Relaxed crystal structures

CuMg3SbF5 (P4/nbm), relaxed in r2SCAN+rVV10:
{"group": "P4/nbm", "origin": 2, "cell": {"a": 5.308, "c": 9.657}, "sites": [["Cu", "2c", 0.75, 0.25, 0], ["Mg", "2d", 0.75, 0.25, 0.5], ["Mg", "4g", 0.25, 0.25, 0.2951], ["Sb", "2a", 0.25, 0.25, 0], ["F", "2b", 0.25, 0.25, 0.5], ["F", "8m", 0.0774, 0.9226, 0.3413]]}

CuMg3SbF5 (P21), relaxed in r2SCAN+rVV10:
{"group": "P2_1", "cell": {"a": 4.511, "b": 6.108, "c": 38.5, "beta": 88.4}, "sites": [["Mg", "2a", 0, -0.0003, 0], ["Mg", "2a", 0.4855, 0.2497, 0.0605], ["Mg", "2a", 0.4855, 0.7498, 0.0605], ["Mg", "2a", -0.0287, -0.0003, 0.1211], ["Mg", "2a", -0.0287, 0.4998, 0.121], ["Mg", "2a", 0.4558, 0.2501, 0.1815], ["Mg", "2a", 0.4569, 0.7494, 0.1816], ["Mg", "2a", -0.0596, -0.0004, 0.2419], ["Mg", "2a", -0.0542, 0.5, 0.2422], ["Mg", "2a", 0.4312, 0.2425, 0.3033], ["Mg", "2a", 0.4054, 0.7565, 0.3031], ["F", "2a", 0.7919, 0.2497, 0.0232], ["F", "2a", 0.7919, 0.7498, 0.0232], ["F", "2a", 0.2886, -0.0002, 0.0373], ["F", "2a", 0.2885, 0.4997, 0.0373], ["F", "2a", 0.6822, -0.0003, 0.0838], ["F", "2a", 0.6823, 0.4998, 0.0838], ["F", "2a", 0.1789, 0.2497, 0.0978], ["F", "2a", 0.1787, 0.7498, 0.0977], ["F", "2a", 0.7642, 0.2498, 0.1444], ["F", "2a", 0.7644, 0.7497, 0.1445], ["F", "2a", 0.261, -0.0006, 0.1582], ["F", "2a", 0.2618, 0.5002, 0.1581], ["F", "2a", 0.6502, 0.0004, 0.2051], ["F", "2a", 0.6501, 0.4991, 0.2053], ["F", "2a", 0.1439, 0.2514, 0.218], ["F", "2a", 0.1465, 0.7485, 0.2185], ["F", "2a", 0.7498, 0.2533, 0.2669], ["F", "2a", 0.7385, 0.746, 0.2659], ["F", "2a", 0.2702, 0.0052, 0.2744], ["F", "2a", 0.2449, 0.4967, 0.2799], ["Sb", "2a", 0.8787, -0.0319, 0.3454], ["Sb", "2a", 0.7121, 0.5119, 0.3596], ["Cu", "2a", 0.1881, 0.3037, 0.3693], ["Sb", "2a", 0.2523, 0.0438, 0.4211], ["Cu", "2a", 0.7461, 0.8225, 0.4108], ["Cu", "2a", 0.4466, 0.4626, 0.4185], ["Sb", "2a", 0.7629, 0.5735, 0.471], ["Mg", "2a", 0.7472, 0.0757, 0.4708], ["Cu", "2a", 0.2499, 0.3243, 0.4738]]}

CuMg3SbF5 (P21), relaxed in r2SCAN+rVV10:
{"group": "P2_1", "cell": {"a": 4.551, "b": 4.613, "c": 50.665, "beta": 90.39}, "sites": [["Mg", "2a", 0.2511, 0.4948, 0.015], ["F", "2a", 0.5512, 0.1892, 0.015], ["F", "2a", 0.951, 0.8004, 0.015], ["Mg", "2a", 0.7534, -0.0052, 0.0451], ["F", "2a", 0.0536, 0.3003, 0.0451], ["F", "2a", 0.4533, 0.6892, 0.0451], ["Mg", "2a", 0.2557, 0.4948, 0.0752], ["F", "2a", 0.5559, 0.1893, 0.0752], ["F", "2a", 0.9555, 0.8002, 0.0752], ["Mg", "2a", 0.758, -0.0052, 0.1053], ["F", "2a", 0.0584, 0.3001, 0.1053], ["F", "2a", 0.4576, 0.6895, 0.1053], ["Mg", "2a", 0.2603, 0.4948, 0.1354], ["F", "2a", 0.561, 0.1898, 0.1354], ["F", "2a", 0.9596, 0.7998, 0.1354], ["Mg", "2a", 0.7625, -0.0052, 0.1655], ["F", "2a", 0.0638, 0.2993, 0.1655], ["F", "2a", 0.4614, 0.6903, 0.1655], ["Mg", "2a", 0.2649, 0.4948, 0.1956], ["F", "2a", 0.5669, 0.1912, 0.1956], ["F", "2a", 0.9629, 0.7985, 0.1955], ["Mg", "2a", 0.767, -0.0055, 0.2256], ["F", "2a", 0.0706, 0.2974, 0.2258], ["F", "2a", 0.4637, 0.6926, 0.2257], ["Mg", "2a", 0.2688, 0.495, 0.256], ["F", "2a", 0.5774, 0.1966, 0.2557], ["F", "2a", 0.9652, 0.7976, 0.2557], ["Mg", "2a", 0.7746, 0.0007, 0.2856], ["F", "2a", 0.0911, 0.2959, 0.2869], ["F", "2a", 0.4625, 0.6931, 0.2854], ["Mg", "2a", 0.2781, 0.5, 0.3194], ["Sb", "2a", 0.7892, 0.8505, 0.338], ["Sb", "2a", 0.2059, 0.186, 0.369], ["Cu", "2a", 0.7031, -0.0436, 0.388], ["Sb", "2a", 0.7566, 0.4512, 0.4152], ["Mg", "2a", 0.2217, -0.1104, 0.4186], ["Cu", "2a", 0.8144, 0.1932, 0.4611], ["Cu", "2a", 0.2841, 0.406, 0.4475], ["Sb", "2a", 0.3422, -0.1006, 0.4745], ["Cu", "2a", 0.14, 0.4076, 0.4974]]}

CuMg3SbF5 (P21), relaxed in r2SCAN+rVV10:
{"group": "P2_1", "cell": {"a": 5.608, "b": 4.489, "c": 42.19, "beta": 88.97}, "sites": [["Mg", "2a", 0.75, -0.0204, 0], ["F", "2a", 0.966, 0.274, 0.0187], ["F", "2a", 0.466, 0.1851, 0.0187], ["F", "2a", 0.2284, 0.6851, 0.0417], ["F", "2a", 0.7284, 0.774, 0.0417], ["Mg", "2a", 0.4444, -0.0205, 0.0604], ["Mg", "2a", 0.9444, 0.4796, 0.0604], ["F", "2a", 0.6604, 0.274, 0.0792], ["F", "2a", 0.1604, 0.1852, 0.0792], ["F", "2a", 0.9227, 0.6851, 0.1021], ["F", "2a", 0.4227, 0.774, 0.1021], ["Mg", "2a", 0.1386, -0.0202, 0.1209], ["Mg", "2a", 0.6387, 0.4794, 0.1209], ["F", "2a", 0.3546, 0.2741, 0.1396], ["F", "2a", 0.8546, 0.1849, 0.1396], ["F", "2a", 0.617, 0.6854, 0.1625], ["F", "2a", 0.1171, 0.7738, 0.1625], ["Mg", "2a", 0.8333, -0.0217, 0.1813], ["Mg", "2a", 0.3331, 0.4805, 0.1813], ["F", "2a", 0.0494, 0.2731, 0.1999], ["F", "2a", 0.5498, 0.1865, 0.2], ["F", "2a", 0.3119, 0.6829, 0.2231], ["F", "2a", 0.8115, 0.7751, 0.2231], ["Mg", "2a", 0.5256, -0.014, 0.2416], ["Mg", "2a", 0.0265, 0.4743, 0.2417], ["F", "2a", 0.7414, 0.2779, 0.2613], ["F", "2a", 0.2373, 0.1765, 0.261], ["F", "2a", 0.0079, 0.6787, 0.2831], ["F", "2a", 0.5129, 0.784, 0.2827], ["Mg", "2a", 0.2235, -0.0487, 0.3035], ["Mg", "2a", 0.7217, 0.5, 0.303], ["Sb", "2a", 0.3521, 0.3714, 0.3489], ["Sb", "2a", 0.8453, 0.0987, 0.3552], ["Cu", "2a", 0.4188, 0.8698, 0.3748], ["Mg", "2a", 0.8052, 0.5908, 0.4015], ["Sb", "2a", 0.2618, 0.8037, 0.4306], ["Sb", "2a", 0.7527, 1.2918, 0.4623], ["Cu", "2a", -0.0018, 0.8047, 0.4834], ["Cu", "2a", 0.2568, 0.3016, 0.4663], ["Cu", "2a", 0.4973, 0.3006, 0.5169]]}

CuMg3SbF5 (P1), relaxed in r2SCAN+rVV10:
{"group": "P1", "cell": {"a": 5.715, "b": 4.513, "c": 40.948, "alpha": 88.61, "beta": 92.16, "gamma": 89.87}, "sites": [["Mg", "1a", 0.75, 0.98, 0], ["Mg", "1a", 0.25, 0.48, 0], ["Mg", "1a", 0.4698, 0.9659, 0.0618], ["Mg", "1a", 0.9698, 0.466, 0.0618], ["Mg", "1a", 0.1896, 0.9522, 0.1236], ["Mg", "1a", 0.6895, 0.4517, 0.1236], ["Mg", "1a", 0.9097, 0.9359, 0.1854], ["Mg", "1a", 0.4097, 0.4398, 0.1854], ["Mg", "1a", 0.6285, 0.9331, 0.2471], ["Mg", "1a", 0.1271, 0.4151, 0.247], ["Mg", "1a", 0.3535, 0.8642, 0.3102], ["Mg", "1a", 0.8539, 0.4436, 0.311], ["Mg", "1a", 0.0303, 0.9941, 0.9382], ["Mg", "1a", 0.5302, 0.4939, 0.9382], ["Mg", "1a", 0.3101, 1.008, 0.8764], ["Mg", "1a", 0.8107, 0.5083, 0.8764], ["Mg", "1a", 0.5904, 1.024, 0.8148], ["Mg", "1a", 0.0898, 0.5203, 0.8144], ["Mg", "1a", 0.8673, 1.0293, 0.7527], ["Mg", "1a", 0.3747, 0.5454, 0.753], ["Mg", "1a", 0.151, 0.0911, 0.6916], ["Mg", "1a", 0.6389, 0.5108, 0.6873], ["F", "1a", 0.9743, 0.2709, 0.0189], ["F", "1a", 0.4742, 0.1804, 0.019], ["F", "1a", 0.2456, 0.6749, 0.0429], ["F", "1a", 0.7457, 0.7656, 0.0429], ["F", "1a", 0.6942, 0.2567, 0.0807], ["F", "1a", 0.1941, 0.1666, 0.0808], ["F", "1a", 0.9652, 0.6611, 0.1047], ["F", "1a", 0.4653, 0.7514, 0.1047], ["F", "1a", 0.4142, 0.2424, 0.1426], ["F", "1a", 0.914, 0.1527, 0.1426], ["F", "1a", 0.6844, 0.6484, 0.1664], ["F", "1a", 0.1848, 0.7363, 0.1664], ["F", "1a", 0.1354, 0.2254, 0.2043], ["F", "1a", 0.636, 0.1424, 0.2044], ["F", "1a", 0.4041, 0.6321, 0.2284], ["F", "1a", 0.904, 0.7226, 0.2282], ["F", "1a", 0.8557, 0.2152, 0.268], ["F", "1a", 0.3497, 0.1169, 0.2674], ["F", "1a", 0.1235, 0.617, 0.2889], ["F", "1a", 0.6319, 0.7148, 0.2885], ["F", "1a", 0.026, 0.7796, 0.9811], ["F", "1a", 0.5258, 0.689, 0.9811], ["F", "1a", 0.7545, 0.1946, 0.9572], ["F", "1a", 0.2547, 0.2848, 0.9572], ["F", "1a", 0.3058, 0.7932, 0.9193], ["F", "1a", 0.806, 0.7032, 0.9193], ["F", "1a", 0.035, 0.2091, 0.8954], ["F", "1a", 0.5351, 0.2985, 0.8954], ["F", "1a", 0.5858, 0.807, 0.8575], ["F", "1a", 0.0853, 0.7183, 0.8573], ["F", "1a", 0.3154, 0.2246, 0.8337], ["F", "1a", 0.8165, 0.3105, 0.8338], ["F", "1a", 0.8616, 0.8159, 0.7954], ["F", "1a", 0.3648, 0.7353, 0.7958], ["F", "1a", 0.5977, 0.2405, 0.7723], ["F", "1a", 0.0967, 0.3258, 0.7716], ["F", "1a", 0.1449, 0.8382, 0.7335], ["F", "1a", 0.6419, 0.7482, 0.7308], ["F", "1a", 0.8698, 0.2515, 0.7112], ["F", "1a", 0.387, 0.3249, 0.7126], ["Sb", "1a", 0.4734, 0.313, 0.3526], ["Sb", "1a", 0.9555, -0.0311, 0.3642], ["Cu", "1a", 0.5357, 0.803, 0.3825], ["Cu", "1a", 0.8693, 0.4543, 0.3941], ["Cu", "1a", 0.4832, 0.2559, 0.4172], ["Sb", "1a", 0.2275, 0.7359, 0.4252], ["Sb", "1a", 0.7305, 0.2427, 0.4711], ["Mg", "1a", 0.2278, 0.2317, 0.4738], ["Cu", "1a", -0.0229, 0.7408, 0.4752], ["Sb", "1a", 0.2459, 0.7283, 0.5302], ["Mg", "1a", 0.7411, 0.7372, 0.5269], ["Cu", "1a", 0.489, 0.229, 0.5259], ["Sb", "1a", 0.7702, 0.2328, 0.5756], ["Cu", "1a", 0.0234, 0.7113, 0.5839], ["Cu", "1a", 0.4208, 0.517, 0.6052], ["Cu", "1a", 0.1016, 0.1569, 0.6185], ["Sb", "1a", 0.5363, 0.9991, 0.6356], ["Sb", "1a", 0.0609, 0.6434, 0.6487]]}

CuMg3SbF5 (P21), relaxed in r2SCAN+rVV10:
{"group": "P2_1", "cell": {"a": 6.093, "b": 4.483, "c": 40.54, "beta": 91.84}, "sites": [["Mg", "2a", 0.1312, 0.496, 0.0289], ["Mg", "2a", 0.6312, 0.4959, 0.0289], ["F", "2a", 0.3765, 0.2885, 0.0072], ["F", "2a", 0.8766, 0.2886, 0.0072], ["F", "2a", 0.3859, 0.7036, 0.0505], ["F", "2a", 0.8858, 0.7035, 0.0505], ["Mg", "2a", 0.3937, -0.0043, 0.0867], ["Mg", "2a", 0.8935, -0.0045, 0.0867], ["F", "2a", 0.1389, 0.2039, 0.0651], ["F", "2a", 0.639, 0.2036, 0.0651], ["F", "2a", 0.1484, 0.7867, 0.1081], ["F", "2a", 0.6481, 0.787, 0.1082], ["Mg", "2a", 0.1559, 0.4957, 0.1444], ["Mg", "2a", 0.656, 0.4973, 0.1447], ["F", "2a", 0.4018, 0.2866, 0.1231], ["F", "2a", 0.9009, 0.2861, 0.1231], ["F", "2a", 0.4089, 0.7073, 0.1656], ["F", "2a", 0.9121, 0.7093, 0.1654], ["Mg", "2a", 0.4155, -0.0101, 0.2025], ["Mg", "2a", 0.9208, -0.0014, 0.2022], ["F", "2a", 0.1645, 0.2074, 0.1812], ["F", "2a", 0.6632, 0.2114, 0.1816], ["F", "2a", 0.1675, 0.7745, 0.2237], ["F", "2a", 0.6767, 0.7772, 0.221], ["Mg", "2a", 0.1866, 0.5, 0.2628], ["Mg", "2a", 0.6758, 0.5031, 0.2571], ["F", "2a", 0.4252, 0.2674, 0.2398], ["F", "2a", 0.9272, 0.2722, 0.2411], ["F", "2a", 0.4487, 0.7107, 0.2776], ["F", "2a", 0.9145, 0.6919, 0.2828], ["Sb", "2a", 0.2424, 0.2446, 0.3344], ["Cu", "2a", 0.4116, 0.7452, 0.3437], ["Mg", "2a", 0.9599, 0.7526, 0.3302], ["Sb", "2a", 0.7161, 0.75, 0.3861], ["Cu", "2a", 0.9473, 0.2514, 0.3786], ["Sb", "2a", 0.1981, 0.2501, 0.4339], ["Cu", "2a", 0.4197, 0.7503, 0.4309], ["Mg", "2a", 0.6865, 0.25, 0.4321], ["Sb", "2a", 0.6901, 0.75, 0.4849], ["Cu", "2a", 0.9409, 0.2499, 0.485]]}

MgCu2Sb2 (P-4m2), relaxed in r2SCAN+rVV10:
{"group": "P-4m2", "cell": {"a": 4.251, "c": 5.969}, "sites": [["Mg", "1a", 0, 0, 0], ["Cu", "2g", 0, 0.5, 0.2632], ["Sb", "1b", 0.5, 0.5, 0], ["Sb", "1d", 0, 0, 0.5]]}

CuMg3SbF5 (Amm2), relaxed in r2SCAN+rVV10:
{"group": "Amm2", "cell": {"a": 3.602, "b": 11.47, "c": 7.229}, "sites": [["Sb", "2a", 0, 0, 0.01], ["Cu", "2b", 0.5, 0, 0.7774], ["Mg", "2a", 0, 0, 0.4035], ["Mg", "4d", 0, 0.2604, 0.658], ["F", "2b", 0.5, 0, 0.4963], ["F", "4e", 0.5, 0.2145, 0.6945], ["F", "4d", 0, 0.3289, -0.0817]]}

CuMg3SbF5 (P21), relaxed in r2SCAN+rVV10:
{"group": "P2_1", "cell": {"a": 5.593, "b": 4.483, "c": 41.705, "beta": 87.17}, "sites": [["Mg", "2a", 0.75, 0.037, 0], ["F", "2a", 0.962, 0.3306, 0.0191], ["F", "2a", 0.462, 0.2435, 0.0191], ["F", "2a", 0.2181, 0.7436, 0.0422], ["F", "2a", 0.7181, 0.8305, 0.0422], ["Mg", "2a", 0.4301, 0.0369, 0.0613], ["Mg", "2a", 0.9301, 0.5371, 0.0613], ["F", "2a", 0.6423, 0.3302, 0.0804], ["F", "2a", 0.1423, 0.2438, 0.0804], ["F", "2a", 0.8978, 0.744, 0.1035], ["F", "2a", 0.3978, 0.83, 0.1035], ["Mg", "2a", 0.1103, 0.0372, 0.1226], ["Mg", "2a", 0.6102, 0.5368, 0.1226], ["F", "2a", 0.3228, 0.3296, 0.1418], ["F", "2a", 0.8229, 0.2445, 0.1418], ["F", "2a", 0.5771, 0.7458, 0.1646], ["F", "2a", 0.0774, 0.8283, 0.1646], ["Mg", "2a", 0.7909, 0.0352, 0.1839], ["Mg", "2a", 0.2908, 0.5388, 0.1839], ["F", "2a", 0.0056, 0.3252, 0.2031], ["F", "2a", 0.5056, 0.2485, 0.2031], ["F", "2a", 0.2564, 0.7455, 0.226], ["F", "2a", 0.7561, 0.8271, 0.2258], ["Mg", "2a", 0.4698, 0.0449, 0.245], ["Mg", "2a", 0.9697, 0.529, 0.2451], ["F", "2a", 0.6834, 0.3297, 0.266], ["F", "2a", 0.1832, 0.2426, 0.2661], ["F", "2a", 0.9358, 0.7513, 0.2854], ["F", "2a", 0.4443, 0.8277, 0.2855], ["Mg", "2a", 0.1589, 0.9919, 0.3081], ["Mg", "2a", 0.6547, 0.5689, 0.308], ["Sb", "2a", 0.205, 0.4649, 0.3527], ["Sb", "2a", 0.7313, 0.1187, 0.3555], ["Mg", "2a", 0.5769, 0.5984, 0.3972], ["Sb", "2a", 0.2981, 0.07, 0.4327], ["Cu", "2a", 0.8091, 0.0783, 0.422], ["Cu", "2a", 0.0641, 0.5733, 0.413], ["Sb", "2a", 0.7441, 0.5712, 0.4652], ["Cu", "2a", 0.2597, 0.5695, 0.4684], ["Cu", "2a", 1.0084, 0.0671, 0.4826]]}

CuMg3SbF5 (Pmn21), relaxed in r2SCAN+rVV10:
{"group": "Pmn2_1", "cell": {"a": 3.115, "b": 35.707, "c": 4.678}, "sites": [["Cu", "2a", 0, 0.0018, 0], ["Cu", "2a", 0, 0.945, 0.3501], ["Mg", "2a", 0, 0.1418, 0.3731], ["Mg", "2a", 0, 0.2788, 0.5775], ["Mg", "2a", 0, 0.4053, 0.5794], ["Mg", "2a", 0, 0.5316, 0.58], ["Mg", "2a", 0, 0.6579, 0.581], ["Mg", "2a", 0, 0.7841, 0.5844], ["Sb", "2a", 0, 0.056, 0.3612], ["Sb", "2a", 0, 0.8692, 0.3686], ["F", "2a", 0, 0.1963, 0.3079], ["F", "2a", 0, 0.2377, 0.866], ["F", "2a", 0, 0.3182, 0.281], ["F", "2a", 0, 0.3667, 0.8824], ["F", "2a", 0, 0.4434, 0.2738], ["F", "2a", 0, 0.4936, 0.8864], ["F", "2a", 0, 0.5697, 0.2743], ["F", "2a", 0, 0.6194, 0.8837], ["F", "2a", 0, 0.6974, 0.2836], ["F", "2a", 0, 0.7434, 0.8686]]}

CuMg3SbF5 (Pmn21), relaxed in r2SCAN+rVV10:
{"group": "Pmn2_1", "cell": {"a": 3.108, "b": 71.66, "c": 4.648}, "sites": [["Cu", "2a", 0, 0.0926, -0.0124], ["Cu", "2a", 0, 0.9091, 0], ["Cu", "2a", 0, 0.0647, 0.3451], ["Cu", "2a", 0, 0.8806, 0.3452], ["Mg", "2a", 0, 0.1627, 0.3686], ["Mg", "2a", 0, 0.9853, 0.3665], ["Sb", "2a", 0, 0.1197, 0.3542], ["Sb", "2a", 0, 0.9369, 0.3573], ["Sb", "2a", 0, 0.0267, 0.367], ["Sb", "2a", 0, 0.8429, 0.3643], ["Mg", "2a", 0, 0.2312, 0.5721], ["Mg", "2a", 0, 0.2945, 0.5738], ["Mg", "2a", 0, 0.3578, 0.5742], ["Mg", "2a", 0, 0.421, 0.5743], ["Mg", "2a", 0, 0.4842, 0.5743], ["Mg", "2a", 0, 0.5474, 0.5743], ["Mg", "2a", 0, 0.6106, 0.5744], ["Mg", "2a", 0, 0.6739, 0.5746], ["Mg", "2a", 0, 0.7371, 0.5755], ["Mg", "2a", 0, 0.8004, 0.5787], ["F", "2a", 0, 0.1899, 0.3038], ["F", "2a", 0, 0.2105, 0.8592], ["F", "2a", 0, 0.2509, 0.277], ["F", "2a", 0, 0.2751, 0.8755], ["F", "2a", 0, 0.3137, 0.2693], ["F", "2a", 0, 0.3387, 0.8803], ["F", "2a", 0, 0.3768, 0.2676], ["F", "2a", 0, 0.402, 0.8813], ["F", "2a", 0, 0.44, 0.2672], ["F", "2a", 0, 0.4652, 0.8815], ["F", "2a", 0, 0.5032, 0.2671], ["F", "2a", 0, 0.5284, 0.8815], ["F", "2a", 0, 0.5664, 0.2672], ["F", "2a", 0, 0.5916, 0.8813], ["F", "2a", 0, 0.6296, 0.2677], ["F", "2a", 0, 0.6548, 0.8805], ["F", "2a", 0, 0.693, 0.27], ["F", "2a", 0, 0.7178, 0.8769], ["F", "2a", 0, 0.757, 0.2794], ["F", "2a", 0, 0.7799, 0.8617]]}
